Relaxed structures: Ag(001) on TaN-ended TaN(10−11) (tungsten carbide structure)

The metal film is strained to fit the substrate, and the learned potential PET-MAD placed it. DFT then relaxed the substrate's upper half and the film's two nearest planes, with the rest of the film rigid.

The interface (48 Ag, 45 N and 45 Ta atoms), relaxed in r2SCAN+rVV10:
138
Lattice="5.153 -2.7372 0 6.0568 16.4234 0 0 0 27.3653" pbc="T T F"
Ta 2.231 0.85 5.5
Ta 6.339 0.85 5.5
Ta 5.294 3.588 5.5
Ta 4.25 6.325 5.5
Ta 8.358 6.325 5.5
Ta 7.313 9.062 5.5
Ta 6.269 11.799 5.5
Ta 10.377 11.799 5.5
Ta 9.332 14.537 5.5
N 0.232 0.087 5.837
N 4.34 0.087 5.837
N 3.295 2.825 5.837
N 2.251 5.562 5.837
N 6.359 5.562 5.837
N 5.314 8.299 5.837
N 4.269 11.036 5.837
N 8.378 11.036 5.837
N 7.333 13.774 5.837
Ta 5.299 -1.114 7.373
Ta 4.254 1.623 7.373
Ta 3.21 4.36 7.373
Ta 7.318 4.36 7.373
Ta 6.273 7.097 7.373
Ta 5.229 9.835 7.373
Ta 9.337 9.835 7.373
Ta 8.292 12.572 7.373
Ta 7.248 15.309 7.373
N 2.211 0.843 7.665
N 6.319 0.843 7.665
N 5.274 3.58 7.665
N 4.23 6.318 7.665
N 8.338 6.318 7.665
N 7.293 9.055 7.665
N 6.248 11.792 7.665
N 10.357 11.792 7.665
N 9.312 14.529 7.665
Ta 3.204 -0.345 9.279
Ta 2.16 2.392 9.279
Ta 6.268 2.392 9.279
Ta 5.223 5.13 9.279
Ta 4.179 7.867 9.279
Ta 8.287 7.867 9.279
Ta 7.242 10.604 9.279
Ta 6.198 13.341 9.279
Ta 10.306 13.341 9.279
N 5.254 -1.128 9.59
N 4.207 1.607 9.588
N 3.16 4.344 9.585
N 7.273 4.347 9.589
N 6.23 7.082 9.591
N 5.182 9.817 9.589
N 9.291 9.819 9.589
N 8.249 12.555 9.589
N 7.204 15.293 9.59
Ta 1.105 0.423 11.181
Ta 5.204 0.429 11.184
Ta 4.157 3.166 11.181
Ta 3.12 5.892 11.183
Ta 7.232 5.898 11.188
Ta 6.188 8.639 11.187
Ta 5.141 11.368 11.184
Ta 9.249 11.368 11.189
Ta 8.209 14.105 11.186
N 3.158 -0.363 11.515
N 2.105 2.381 11.518
N 6.214 2.38 11.512
N 5.17 5.114 11.504
N 4.134 7.85 11.518
N 8.245 7.851 11.524
N 7.197 10.586 11.515
N 6.152 13.324 11.511
N 10.267 13.325 11.517
Ta 4.236 -1.515 13.108
Ta 3.152 1.242 13.116
Ta 2.098 3.942 13.135
Ta 6.234 3.941 13.096
Ta 5.182 6.693 13.106
Ta 4.155 9.421 13.147
Ta 8.271 9.427 13.122
Ta 7.196 12.155 13.12
Ta 6.181 14.885 13.109
N 0.965 0.365 13.281
N 5.056 0.375 13.28
N 4.029 3.123 13.256
N 2.981 5.848 13.264
N 7.08 5.839 13.273
N 6.06 8.582 13.276
N 5.018 11.322 13.267
N 9.112 11.319 13.284
N 8.076 14.056 13.274
Ag 4.074 4.695 15.324
Ag 6.419 9.698 15.476
Ag 5.187 13.57 15.531
Ag 4.555 0.6 15.641
Ag 2.113 2.31 15.63
Ag 7.169 5.785 15.585
Ag 8.906 14.727 15.586
Ag 0.321 -0.164 15.651
Ag 6.286 2.877 15.662
Ag 4.653 7.434 15.729
Ag 8.837 8.162 15.682
Ag 7.67 12.162 15.853
Ag 2.492 0.262 17.625
Ag 4.058 2.726 17.604
Ag 5.058 -1.145 17.723
Ag 5.421 5.232 17.673
Ag 2.824 6.567 17.671
Ag 6.78 7.765 17.657
Ag 4.205 9.146 17.748
Ag 8.308 10.196 17.664
Ag 5.669 11.585 17.669
Ag 9.685 12.781 17.678
Ag 7.068 14.195 17.668
Ag 6.598 1.262 17.762
Ag 4.519 0.785 19.706
Ag 1.942 2.154 19.706
Ag 5.958 3.294 19.706
Ag 3.381 4.663 19.706
Ag 7.396 5.803 19.706
Ag 4.82 7.172 19.706
Ag 8.835 8.313 19.706
Ag 6.259 9.681 19.706
Ag 7.698 12.19 19.706
Ag 5.121 13.559 19.706
Ag 9.137 14.699 19.706
Ag 6.56 16.068 19.706
Ag 5.087 -1.154 21.744
Ag 2.511 0.215 21.744
Ag 6.526 1.355 21.744
Ag 3.95 2.724 21.744
Ag 5.389 5.233 21.744
Ag 2.812 6.602 21.744
Ag 6.828 7.742 21.744
Ag 4.251 9.111 21.744
Ag 8.266 10.251 21.744
Ag 5.69 11.62 21.744
Ag 9.705 12.761 21.744
Ag 7.129 14.129 21.744

The substrate's slab alone (45 N and 45 Ta atoms), relaxed in r2SCAN+rVV10:
90
Lattice="5.153 -2.7372 0 6.0568 16.4234 0 0 0 27.3653" pbc="T T F"
Ta 2.231 0.85 5.5
Ta 6.339 0.85 5.5
Ta 5.294 3.588 5.5
Ta 4.25 6.325 5.5
Ta 8.358 6.325 5.5
Ta 7.313 9.062 5.5
Ta 6.269 11.799 5.5
Ta 10.377 11.799 5.5
Ta 9.332 14.537 5.5
N 0.232 0.087 5.837
N 4.34 0.087 5.837
N 3.295 2.825 5.837
N 2.251 5.562 5.837
N 6.359 5.562 5.837
N 5.314 8.299 5.837
N 4.269 11.036 5.837
N 8.378 11.036 5.837
N 7.333 13.774 5.837
Ta 5.299 -1.114 7.373
Ta 4.254 1.623 7.373
Ta 3.21 4.36 7.373
Ta 7.318 4.36 7.373
Ta 6.273 7.097 7.373
Ta 5.229 9.835 7.373
Ta 9.337 9.835 7.373
Ta 8.292 12.572 7.373
Ta 7.248 15.309 7.373
N 2.211 0.843 7.665
N 6.319 0.843 7.665
N 5.274 3.58 7.665
N 4.23 6.318 7.665
N 8.338 6.318 7.665
N 7.293 9.055 7.665
N 6.248 11.792 7.665
N 10.357 11.792 7.665
N 9.312 14.529 7.665
Ta 3.204 -0.345 9.279
Ta 2.16 2.392 9.279
Ta 6.268 2.392 9.279
Ta 5.223 5.13 9.279
Ta 4.179 7.867 9.279
Ta 8.287 7.867 9.279
Ta 7.242 10.604 9.279
Ta 6.198 13.341 9.279
Ta 10.306 13.341 9.279
N 5.259 -1.129 9.597
N 4.214 1.608 9.597
N 3.169 4.346 9.597
N 7.278 4.346 9.597
N 6.233 7.083 9.597
N 5.188 9.82 9.597
N 9.297 9.82 9.597
N 8.252 12.557 9.597
N 7.207 15.295 9.597
Ta 1.105 0.423 11.195
Ta 5.213 0.423 11.195
Ta 4.169 3.161 11.195
Ta 3.124 5.898 11.195
Ta 7.232 5.898 11.195
Ta 6.188 8.635 11.195
Ta 5.143 11.372 11.195
Ta 9.251 11.372 11.195
Ta 8.207 14.109 11.195
N 3.166 -0.358 11.507
N 2.121 2.38 11.507
N 6.229 2.38 11.507
N 5.184 5.117 11.507
N 4.14 7.854 11.507
N 8.248 7.854 11.507
N 7.203 10.591 11.507
N 6.159 13.329 11.507
N 10.267 13.329 11.507
Ta 4.241 -1.514 13.068
Ta 3.196 1.223 13.068
Ta 2.152 3.961 13.068
Ta 6.26 3.961 13.068
Ta 5.215 6.698 13.068
Ta 4.171 9.435 13.068
Ta 8.279 9.435 13.068
Ta 7.234 12.172 13.068
Ta 6.19 14.909 13.068
N 0.96 0.37 13.332
N 5.068 0.37 13.332
N 4.023 3.107 13.332
N 2.979 5.844 13.332
N 7.087 5.844 13.332
N 6.042 8.582 13.332
N 4.998 11.319 13.332
N 9.106 11.319 13.332
N 8.061 14.056 13.332

The strained film alone (48 Ag atoms), relaxed in r2SCAN+rVV10:
48
Lattice="5.153 -2.7372 0 6.0568 16.4234 0 0 0 27.3653" pbc="T T F"
Ag 4.529 0.786 15.678
Ag 1.953 2.154 15.678
Ag 5.968 3.295 15.678
Ag 3.392 4.663 15.678
Ag 7.407 5.804 15.678
Ag 4.83 7.173 15.678
Ag 8.846 8.313 15.678
Ag 6.269 9.682 15.678
Ag 7.708 12.191 15.678
Ag 5.132 13.559 15.678
Ag 9.147 14.7 15.678
Ag 6.571 16.069 15.678
Ag 5.099 -1.153 17.662
Ag 2.522 0.216 17.662
Ag 6.538 1.356 17.662
Ag 3.961 2.725 17.662
Ag 5.4 5.234 17.662
Ag 2.824 6.603 17.662
Ag 6.839 7.743 17.662
Ag 4.262 9.112 17.662
Ag 8.278 10.253 17.662
Ag 5.701 11.621 17.662
Ag 9.717 12.762 17.662
Ag 7.14 14.13 17.662
Ag 4.533 0.789 19.684
Ag 1.956 2.158 19.684
Ag 5.971 3.298 19.684
Ag 3.395 4.667 19.684
Ag 7.41 5.807 19.684
Ag 4.834 7.176 19.684
Ag 8.849 8.316 19.684
Ag 6.273 9.685 19.684
Ag 7.712 12.194 19.684
Ag 5.135 13.563 19.684
Ag 9.15 14.703 19.684
Ag 6.574 16.072 19.684
Ag 5.101 -1.15 21.721
Ag 2.525 0.219 21.721
Ag 6.54 1.359 21.721
Ag 3.964 2.728 21.721
Ag 5.403 5.237 21.721
Ag 2.826 6.606 21.721
Ag 6.841 7.746 21.721
Ag 4.265 9.115 21.721
Ag 8.28 10.255 21.721
Ag 5.704 11.624 21.721
Ag 9.719 12.764 21.721
Ag 7.143 14.133 21.721
